Relaxed structures: In0.875Al0.125As/AlAs0.25Sb0.75 on In0.875Al0.125As(001)

Each layer is strained to the substrate's lattice, and an alloy is one quasirandom cell.

A superlattice of the two layers (Al27As30In21Sb18), relaxed in r2SCAN:
96
Lattice="8.5334 0 0 0 8.5334 0 0 0 36.2016" pbc="T T T"
In 0.037 4.197 0.619
In 0.007 0.072 0.671
Al 4.234 4.264 0.744
In 4.264 8.529 0.755
As 6.333 4.255 2.082
As 2.11 0.025 2.248
As 6.427 0.018 2.223
As 2.205 4.244 2.16
In 6.389 2.17 3.718
In 2.122 6.383 3.71
In 6.413 6.37 3.679
In 2.146 2.154 3.785
As 4.277 6.397 5.215
As 8.524 6.387 5.244
As 4.296 2.139 5.3
As 8.506 2.146 5.286
In 4.294 4.299 6.792
In 8.506 4.286 6.808
In 4.295 8.503 6.791
In 8.504 8.513 6.809
As 2.139 4.269 8.28
As 2.148 8.532 8.307
As 6.395 4.372 8.378
As 6.383 8.427 8.403
In 6.38 2.148 9.813
In 2.161 2.153 9.822
In 2.156 6.383 9.824
Al 6.382 6.382 9.817
As 8.428 6.394 11.205
As 8.531 2.136 11.307
As 4.377 6.294 11.294
As 4.277 2.237 11.394
Al 4.301 4.29 12.782
In 8.498 4.295 12.795
In 4.291 8.508 12.764
In 8.51 8.501 12.776
As 2.241 4.299 14.168
As 6.289 4.28 14.274
As 2.14 8.505 14.26
As 6.394 8.523 14.321
In 2.156 2.159 15.717
In 6.376 2.133 15.82
In 2.17 6.376 15.788
In 6.363 6.405 15.856
As 0.038 2.132 17.303
As 0.029 6.406 17.326
As 4.225 2.116 17.359
As 4.235 6.417 17.43
Al 0.017 4.267 18.593
Al 0.101 0.004 18.651
Al 4.156 0.028 18.736
Al 4.247 4.239 18.661
Sb 6.427 0.019 20.144
As 2.096 0.023 20.158
Sb 6.427 4.245 20.162
Sb 2.104 4.257 20.194
Al 2.117 6.519 21.598
Al 2.027 2.03 21.658
Al 6.518 2.123 21.742
Al 6.408 6.406 21.679
Sb 4.253 2.114 23.139
As 0.025 2.111 23.159
Sb 0.018 6.413 23.218
Sb 4.242 6.418 23.199
Al 0.017 4.13 24.633
Al 4.268 0.033 24.744
Al 0 0.129 24.654
Al 4.251 4.233 24.719
Sb 2.11 0.063 26.254
Sb 6.424 0.063 26.257
Sb 2.109 4.198 26.259
Sb 6.423 4.202 26.257
Al 2.113 6.401 27.709
Al 6.419 6.415 27.733
Al 2.128 2.125 27.915
Al 6.402 2.113 27.932
As 0.015 2.1 29.28
As 4.248 2.107 29.262
Sb 0.015 6.426 29.293
Sb 4.251 6.419 29.273
Al 4.26 4.135 30.676
Al 0.005 4.15 30.664
Al 0.092 0.112 30.787
Al 4.166 0.128 30.768
As 2.136 0.079 32.234
Sb 2.124 4.222 32.224
Sb 6.409 4.2 32.221
Sb 6.388 0.063 32.251
Al 2.157 6.514 33.601
Al 6.367 6.388 33.707
Al 2.056 2.054 33.772
Al 6.493 2.141 33.882
As 0.036 2.11 35.208
Sb 0.027 6.427 35.154
Sb 4.244 2.205 35.3
Sb 4.229 6.327 35.264
